Relaxed point defects in VB3Al (P-3m1)

Each is one defect in a periodic cell, named by the atoms that it adds and removes. Nearby atoms may have rearranged, and its site needn't be the most stable one. Unless it was free, the lattice is the bulk crystal's, which may come from another functional.

One Al vacancy (Al17B54V18), relaxed in r2SCAN:
89
Lattice="-8.8516 0 0 4.4258 -7.6657 0 13.2774 -7.6657 12.6935" pbc="T T T"
B 0 -6.815 0.001
B -4.426 -5.962 0.001
B -1.476 -5.962 0.003
B 1.476 -5.962 0.003
B -5.901 -3.407 0.003
B -2.951 -3.407 0.003
B 0 -3.407 0.003
B -5.9 -1.703 0.001
B -2.952 -1.703 0.001
B -7.376 -0.851 0.003
B -4.426 -0.852 0.007
B -1.475 -0.851 0.003
V -1.484 -7.66 1.517
V 1.484 -7.66 1.517
V 4.426 -7.657 1.501
V -2.958 -5.115 1.501
V 0 -5.109 1.496
V 2.958 -5.115 1.501
V -4.426 -2.566 1.517
V -1.474 -2.556 1.496
V 1.474 -2.556 1.496
B 0 -8.517 3
B 2.957 -8.517 3.002
B 5.894 -8.517 3.002
B -1.479 -5.957 3.002
B 1.479 -5.957 3.002
B -2.947 -3.413 3.002
B 0 -3.407 3.012
B 2.947 -3.413 3.002
B 1.479 -9.371 3.099
B 4.426 -9.37 3.086
B 7.373 -9.371 3.099
B 0 -6.81 3.099
B 2.957 -6.81 3.106
B 5.895 -6.81 3.106
B 4.426 -5.962 3.05
B -1.475 -4.258 3.086
B 1.475 -4.258 3.086
B 4.426 -4.266 3.106
Al 0 -8.517 5.195
Al 2.872 -8.523 5.177
Al 5.98 -8.523 5.177
Al -1.431 -6.028 5.177
Al 1.431 -6.028 5.177
Al 0 -3.407 5.184
Al -2.985 -3.336 5.177
Al 2.985 -3.336 5.177
Al 5.903 -11.926 7.463
Al 8.852 -11.929 7.475
Al 11.8 -11.926 7.463
Al 4.426 -9.367 7.463
Al 7.387 -9.363 7.535
Al 10.316 -9.363 7.535
Al 2.955 -6.811 7.475
Al 5.897 -6.811 7.475
Al 8.852 -6.826 7.535
B 4.426 -11.073 9.612
B 7.377 -11.072 9.589
B 10.326 -11.072 9.589
B 2.95 -8.517 9.589
B 5.902 -8.517 9.589
B 8.852 -8.517 9.598
B 1.475 -5.963 9.589
B 4.426 -5.962 9.624
B 7.376 -5.963 9.589
B 5.9 -11.924 9.672
B 8.852 -11.926 9.678
B 11.803 -11.924 9.672
B 4.426 -9.37 9.672
B 7.378 -9.368 9.707
B 10.325 -9.368 9.707
B 2.952 -6.813 9.678
B 5.9 -6.813 9.678
B 8.852 -6.816 9.707
V 7.373 -12.775 11.191
V 10.33 -12.775 11.191
V 13.277 -12.775 11.188
V 5.9 -10.222 11.188
V 8.852 -10.229 11.193
V 11.803 -10.222 11.188
V 4.426 -7.669 11.191
V 7.369 -7.661 11.193
V 10.334 -7.661 11.193
B 10.325 -14.479 12.692
B 16.23 -14.479 12.692
B 8.852 -11.926 12.692
B 11.802 -11.925 12.688
B 14.753 -11.925 12.688
B 13.277 -9.369 12.688
